Relaxed point defects in Mg7NiO8 (P4/mmm)

Each is one defect in a periodic cell, named by the atoms that it adds and removes. Nearby atoms may have rearranged, and its site needn't be the most stable one. Unless it was free, the lattice is the bulk crystal's, which may come from another functional.

One Ni vacancy (Mg56Ni7O64), relaxed in r2SCAN+U:
127
Lattice="8.4063 0 -8.3988 0 -8.4063 -8.3988 -8.4063 0 -8.3988" pbc="T T T"
O -0.004 -8.4 -23.089
Mg 2.102 -8.352 -23.039
O -2.103 -8.404 -20.997
Mg 0.047 -8.397 -20.997
Mg 4.157 -8.397 -20.997
O -0.257 -6.305 -20.997
Mg 2.102 -8.352 -18.955
O -2.102 -6.305 -18.972
O -4.199 -8.401 -18.911
O -0.004 -8.4 -18.905
O 4.207 -8.4 -18.905
Mg 0.063 -6.305 -18.928
Mg 4.14 -6.305 -18.928
O -0.004 -4.209 -18.905
O 2.102 -6.305 -18.783
O -2.102 -8.39 -16.798
O 6.305 -8.39 -16.798
O -4.174 -6.305 -16.817
Mg -2.102 -6.305 -16.798
O -0.029 -6.305 -16.778
Mg 2.102 -6.305 -16.789
O 4.233 -6.305 -16.778
O -2.102 -4.22 -16.798
Mg 0.008 -4.204 -16.801
O 2.102 -4.2 -16.779
Mg 4.195 -4.204 -16.801
O -0.008 -2.102 -16.798
O -6.305 -6.305 -14.813
O -4.199 -8.4 -14.69
O -0.004 -8.401 -14.685
O 4.207 -8.401 -14.685
Mg -8.343 -6.305 -14.668
Mg -4.266 -6.305 -14.668
Mg -0.001 -6.305 -14.695
O 2.102 -6.305 -14.671
Mg 4.205 -6.305 -14.695
O -4.199 -4.209 -14.69
Mg -2.11 -4.192 -14.68
O -0.004 -4.208 -14.685
Mg 2.102 -4.192 -14.69
O 4.207 -4.208 -14.685
Mg -4.214 -2.109 -14.686
O -2.102 -2.102 -14.704
Mg 0.011 -2.095 -14.686
O 2.102 -2.108 -14.71
Mg 4.192 -2.095 -14.686
Mg -2.093 -0.011 -14.68
O -2.101 -6.305 -14.623
O 6.305 -6.305 -14.623
Mg -6.305 -4.257 -14.64
O -2.101 -8.404 -12.598
O 2.102 -8.371 -12.598
O -3.946 -6.305 -12.598
Ni -2.085 -6.305 -12.598
O -0.116 -6.305 -12.598
Ni 2.102 -6.305 -12.598
O 4.319 -6.305 -12.598
Ni 6.289 -6.305 -12.598
Mg -8.36 -4.212 -12.598
Mg -4.25 -4.212 -12.598
O -2.101 -4.205 -12.598
Mg -0.008 -4.18 -12.598
O 2.102 -4.239 -12.598
Mg 4.212 -4.18 -12.598
O 6.304 -4.205 -12.598
O -6.305 -4.097 -12.598
O -4.188 -2.095 -12.598
Ni -2.102 -2.102 -12.598
O -0.015 -2.108 -12.598
Ni 2.102 -2.106 -12.598
O 4.218 -2.108 -12.598
O 2.102 -0.106 -12.598
Mg -4.195 -0.023 -12.598
O -2.101 -6.305 -10.574
Mg -6.305 -4.257 -10.556
O -0.004 -8.401 -10.512
Mg -0.001 -6.305 -10.501
O 2.102 -6.305 -10.526
Mg 4.205 -6.305 -10.501
O -4.199 -4.209 -10.506
Mg -2.11 -4.192 -10.517
O -0.004 -4.208 -10.512
Mg 2.102 -4.192 -10.506
O 4.207 -4.208 -10.512
Mg 6.313 -4.192 -10.517
Mg -8.395 -2.109 -10.51
O -6.305 -2.095 -10.487
Mg -4.214 -2.109 -10.51
O -2.102 -2.102 -10.493
Mg 0.011 -2.095 -10.51
O 2.102 -2.108 -10.487
Mg 4.192 -2.095 -10.51
O 6.305 -2.102 -10.493
Mg -6.305 -0.011 -10.506
Mg -2.093 -0.011 -10.517
Mg -2.102 -6.305 -8.399
O -0.029 -6.305 -8.418
Mg 2.102 -6.305 -8.408
O -2.102 -4.22 -8.399
Mg 0.008 -4.204 -8.396
O 2.102 -4.2 -8.417
Mg 4.195 -4.204 -8.396
Mg -6.305 -2.102 -8.399
O -4.195 -2.102 -8.399
Mg -2.102 -2.102 -8.399
O -0.008 -2.102 -8.399
Mg 2.102 -2.102 -8.399
O 4.211 -2.102 -8.399
Mg 6.305 -2.102 -8.399
Mg -8.398 0 -8.396
O -6.305 -0.003 -8.417
Mg -4.211 0 -8.396
Mg 0.008 0 -8.402
O 2.102 -0.003 -8.38
Mg 4.195 0 -8.402
Mg -2.093 -4.192 -6.281
O -0.004 -4.209 -6.291
O -2.102 -2.102 -6.305
Mg 0.011 -2.109 -6.287
O 2.102 -2.095 -6.311
Mg -2.11 -0.011 -6.281
Mg 2.102 -0.011 -6.291
Ni -2.102 -2.102 -4.199
O -0.015 -2.095 -4.199
Ni 2.102 -2.097 -4.199
Mg -0.008 -0.023 -4.199
Mg -2.11 -0.011 -2.118
